Relaxed structures from a DFT study of the step O-HfCl3* + NH3 → O-HfCl2(NH2)* + HCl (earlier: HfCl4 binds at O-H and loses Cl as HCl) on α-cristobalite SiO2(101) with 4.9 single silanols per nm²

They can include metastable forms, forms that only their symmetry keeps from distorting, and reference structures, such as a clean host or a free molecule. Many lattices were held, and may come from another functional. Learned potentials proposed many of the starting structures, and made any amorphous part.

A slab (2 Cl, 17 H, 1 Hf, 1 N, 64 O and 32 Si atoms), relaxed in r2SCAN+rVV10 with the first 40 atoms held:
117
Lattice="12.8567 0 0 -2.0524 12.6918 0 0 0 21" pbc="T T F"
H 7.08 2.814 4.75
H 3.353 5.987 4.75
H -0.375 9.16 4.75
H 8.755 12.333 4.75
H 1.73 0.184 5.224
H 10.859 3.357 5.224
H 7.132 6.53 5.224
H 3.405 9.703 5.224
O 5.86 1.102 6.082
Si 6.589 2.542 6.105
O 2.133 4.275 6.082
Si 2.862 5.715 6.105
O 11.262 7.448 6.082
Si -0.866 8.888 6.105
O 7.535 10.621 6.082
Si 8.264 12.061 6.105
O 9.267 0.518 6.524
O 5.539 3.691 6.524
O 1.812 6.864 6.524
O 10.941 10.037 6.524
Si 2.254 0.295 6.593
O 0 2.816 6.648
Si 11.383 3.467 6.593
O 9.129 5.989 6.648
Si 7.656 6.64 6.593
O 5.402 9.162 6.648
Si 3.929 9.813 6.593
O 1.675 12.335 6.648
O 2.383 1.84 7.04
O 11.512 5.013 7.04
O 7.785 8.186 7.04
O 4.058 11.358 7.04
Si 5.232 0.017 7.095
Si 1.505 3.19 7.095
Si 10.634 6.363 7.095
Si 6.907 9.536 7.095
O 7.806 2.577 7.164
O 4.078 5.75 7.164
O 0.351 8.923 7.164
O 9.481 12.096 7.164
Si 9.107 1.719 7.604
O 10.408 2.675 7.617
Si 5.378 4.894 7.604
O 6.682 5.848 7.616
Si 1.647 8.062 7.596
O 2.952 9.017 7.619
Si 10.783 11.238 7.602
O -0.773 12.197 7.614
O 5.246 0.661 8.576
O 1.536 3.836 8.569
O 10.641 7.004 8.576
O 6.933 10.169 8.582
O 8.924 1.138 9.105
O 5.181 4.339 9.109
O 1.415 7.451 9.072
O 10.614 10.658 9.098
Si 4.574 0.425 10.021
O 0.074 2.172 9.974
Si 0.863 3.587 10.009
O 9.22 5.344 10.025
Si 9.997 6.767 10.035
O 5.51 8.48 9.991
Si 6.301 9.891 10.037
O 1.763 11.688 10.008
O -0.159 4.791 10.338
O 3.573 1.631 10.382
O 8.982 7.974 10.385
O 5.261 11.09 10.392
Si 9.425 1.352 10.633
Si 5.669 4.53 10.643
Si 1.93 7.647 10.591
Si -1.748 10.88 10.627
O 3.401 7.002 10.767
O 10.892 0.738 10.881
O 7.139 3.902 10.853
O 2.087 9.215 10.939
O -0.283 10.244 10.873
O 9.516 2.913 11.018
O -1.616 12.45 10.981
O 5.768 0.436 11.129
Si 12.444 1.123 11.118
O 2.017 3.605 11.139
Si 8.678 4.292 11.138
O 5.783 6.087 11.07
O 11.177 6.788 11.138
Si 4.916 7.45 11.094
Si 1.272 10.599 11.112
O 7.449 9.921 11.169
Si 3.34 2.761 11.536
Si -0.378 5.903 11.5
Si 8.807 9.103 11.545
Si 5.038 12.276 11.452
O 8.371 0.549 11.585
O 4.629 3.742 11.596
O 0.907 6.887 11.586
O 10.045 10.137 11.581
O 5.082 8.254 12.498
O -0.187 1.801 12.581
O 8.821 4.936 12.622
O 1.625 11.191 12.57
O -0.722 5.178 12.914
O 4.654 11.593 12.929
H 0.702 1.716 12.956
O 3.013 2.098 12.968
H 9.718 5.065 12.959
O 8.711 8.452 13.018
H -0.367 4.294 13.063
H 8.174 7.663 13.132
H 5.161 10.807 13.189
H 4.579 8.029 13.286
H 3.755 1.643 13.451
H 5.947 1.32 13.929
Hf 2.644 11.564 14.17
N 5.135 0.871 14.339
Cl 3.855 9.739 15.134
H 4.907 1.36 15.199
Cl 0.946 11.69 15.762

A slab (2 Cl, 17 H, 1 Hf, 1 N, 64 O and 32 Si atoms), relaxed in rev-vdW-DF2 with the first 40 atoms held:
117
Lattice="12.8567 0 0 -2.0524 12.6918 0 0 0 21" pbc="T T F"
H 7.08 2.814 4.75
H 3.353 5.987 4.75
H -0.375 9.16 4.75
H 8.755 12.333 4.75
H 1.73 0.184 5.224
H 10.859 3.357 5.224
H 7.132 6.53 5.224
H 3.405 9.703 5.224
O 5.86 1.102 6.082
Si 6.589 2.542 6.105
O 2.133 4.275 6.082
Si 2.862 5.715 6.105
O 11.262 7.448 6.082
Si -0.866 8.888 6.105
O 7.535 10.621 6.082
Si 8.264 12.061 6.105
O 9.267 0.518 6.524
O 5.539 3.691 6.524
O 1.812 6.864 6.524
O 10.941 10.037 6.524
Si 2.254 0.295 6.593
O 0 2.816 6.648
Si 11.383 3.467 6.593
O 9.129 5.989 6.648
Si 7.656 6.64 6.593
O 5.402 9.162 6.648
Si 3.929 9.813 6.593
O 1.675 12.335 6.648
O 2.383 1.84 7.04
O 11.512 5.013 7.04
O 7.785 8.186 7.04
O 4.058 11.358 7.04
Si 5.232 0.017 7.095
Si 1.505 3.19 7.095
Si 10.634 6.363 7.095
Si 6.907 9.536 7.095
O 7.806 2.577 7.164
O 4.078 5.75 7.164
O 0.351 8.923 7.164
O 9.481 12.096 7.164
Si 9.109 1.715 7.626
O 10.418 2.677 7.648
Si 5.379 4.889 7.626
O 6.691 5.849 7.648
Si 1.647 8.057 7.618
Si 10.784 11.233 7.624
O -0.763 12.196 7.646
O 2.962 9.017 7.65
O 5.246 0.666 8.591
O 1.54 3.848 8.58
O 10.646 7.016 8.585
O 6.937 10.176 8.596
O 8.917 1.123 9.136
O 5.172 4.318 9.138
O 1.395 7.434 9.1
O 10.593 10.641 9.126
Si 4.565 0.421 10.044
O 0.086 2.147 9.99
Si 0.858 3.585 10.026
O 9.224 5.324 10.033
Si 9.99 6.768 10.049
O 5.509 8.464 10.012
O 1.77 11.662 10.031
Si 6.295 9.893 10.059
O -0.196 4.781 10.35
O 3.537 1.623 10.403
O 8.948 7.968 10.399
O 5.232 11.091 10.408
Si 1.937 7.613 10.626
Si 9.442 1.33 10.673
Si 5.68 4.502 10.681
Si -1.742 10.85 10.662
O 3.411 6.937 10.777
O 10.912 0.686 10.915
O 7.155 3.85 10.885
O -0.277 10.174 10.885
O 2.128 9.186 10.991
O -1.565 12.426 11.029
O 9.567 2.899 11.07
O 5.823 6.068 11.117
Si 4.924 7.426 11.128
Si 1.279 10.567 11.147
O 5.757 0.46 11.173
Si 12.469 1.099 11.158
O 2.01 3.634 11.175
Si 8.697 4.274 11.174
O 11.168 6.811 11.174
O 7.436 9.939 11.216
Si -0.399 5.888 11.537
Si 5.025 12.272 11.497
O 8.378 0.538 11.644
Si 3.321 2.753 11.579
O 0.914 6.856 11.644
Si 8.79 9.087 11.589
O 10.044 10.122 11.639
O 4.637 3.718 11.655
O 5.059 8.244 12.54
O -0.166 1.797 12.628
O 1.599 11.174 12.62
O 8.84 4.947 12.662
O -0.778 5.144 12.95
H 0.74 1.72 12.998
O 2.965 2.083 13.015
H 9.752 5.024 13.01
O 4.63 11.583 12.982
H -0.422 4.247 13.092
H 8.28 7.525 13.128
O 8.682 8.408 13.063
H 5.146 10.791 13.247
H 4.585 7.969 13.344
H 3.71 1.626 13.522
H 5.887 1.312 14.011
Hf 2.597 11.536 14.245
N 5.066 0.86 14.422
Cl 3.844 9.738 15.225
H 4.851 1.336 15.303
Cl 0.873 11.629 15.819

A slab (2 Cl, 17 H, 1 Hf, 1 N, 64 O and 32 Si atoms), relaxed in PBEsol with the first 40 atoms held:
117
Lattice="12.8567 0 0 -2.0524 12.6918 0 0 0 21" pbc="T T F"
H 7.08 2.814 4.75
H 3.353 5.987 4.75
H -0.375 9.16 4.75
H 8.755 12.333 4.75
H 1.73 0.184 5.224
H 10.859 3.357 5.224
H 7.132 6.53 5.224
H 3.405 9.703 5.224
O 5.86 1.102 6.082
Si 6.589 2.542 6.105
O 2.133 4.275 6.082
Si 2.862 5.715 6.105
O 11.262 7.448 6.082
Si -0.866 8.888 6.105
O 7.535 10.621 6.082
Si 8.264 12.061 6.105
O 9.267 0.518 6.524
O 5.539 3.691 6.524
O 1.812 6.864 6.524
O 10.941 10.037 6.524
Si 2.254 0.295 6.593
O 0 2.816 6.648
Si 11.383 3.467 6.593
O 9.129 5.989 6.648
Si 7.656 6.64 6.593
O 5.402 9.162 6.648
Si 3.929 9.813 6.593
O 1.675 12.335 6.648
O 2.383 1.84 7.04
O 11.512 5.013 7.04
O 7.785 8.186 7.04
O 4.058 11.358 7.04
Si 5.232 0.017 7.095
Si 1.505 3.19 7.095
Si 10.634 6.363 7.095
Si 6.907 9.536 7.095
O 7.806 2.577 7.164
O 4.078 5.75 7.164
O 0.351 8.923 7.164
O 9.481 12.096 7.164
Si 9.111 1.718 7.621
O 10.416 2.677 7.636
Si 5.381 4.893 7.624
O 6.69 5.85 7.634
Si 1.647 8.059 7.612
O 2.958 9.017 7.639
Si 10.785 11.237 7.619
O -0.765 12.196 7.635
O 5.235 0.644 8.595
O 1.542 3.838 8.578
O 10.66 7.009 8.581
O 6.926 10.158 8.601
O 8.937 1.157 9.143
O 5.2 4.356 9.15
O 1.392 7.448 9.094
O 10.603 10.672 9.13
O 0.082 2.147 9.984
Si 0.857 3.578 10.019
O 9.193 5.338 10.001
Si 9.986 6.763 10.031
O 5.467 8.487 10.025
Si 4.562 0.423 10.053
Si 6.29 9.889 10.067
O 1.748 11.68 10.073
O -0.195 4.774 10.328
O 3.556 1.64 10.4
O 8.964 7.976 10.362
O 5.259 11.108 10.422
Si 1.898 7.628 10.628
Si 9.422 1.378 10.687
Si 5.655 4.555 10.705
Si 11.082 10.879 10.676
O 3.372 6.973 10.803
O -0.311 10.227 10.932
O 10.891 0.766 10.977
O 7.132 3.94 10.97
O 2.063 9.195 11.002
O 9.514 2.942 11.092
O -1.627 12.446 11.067
O 5.759 0.462 11.169
Si 12.456 1.143 11.183
O 2.003 3.631 11.165
Si 8.686 4.336 11.188
O 5.763 6.113 11.158
O 11.148 6.785 11.166
Si 4.875 7.473 11.155
O 7.432 9.912 11.218
Si 1.248 10.587 11.18
Si -0.416 5.867 11.516
Si 5.03 12.287 11.498
O 8.363 0.572 11.642
Si 3.317 2.761 11.575
O 0.877 6.851 11.631
Si 8.785 9.062 11.572
O 10.013 10.125 11.629
O 4.614 3.745 11.651
O 4.999 8.323 12.541
O -0.125 1.872 12.626
O 8.932 5.053 12.641
O 1.597 11.162 12.657
H 0.805 1.817 12.947
O -0.804 5.102 12.913
H 9.872 5.062 12.934
O 2.955 2.091 13.002
H -0.474 4.187 13.014
H 8.557 7.365 13.019
O 8.659 8.335 13.016
O 4.63 11.613 12.984
H 5.111 10.795 13.246
H 4.572 8.051 13.371
H 3.704 1.615 13.517
H 5.809 1.367 13.94
Hf 2.632 11.558 14.235
N 5.001 0.901 14.364
Cl 3.932 9.806 15.211
H 4.814 1.355 15.264
Cl 0.988 11.612 15.877
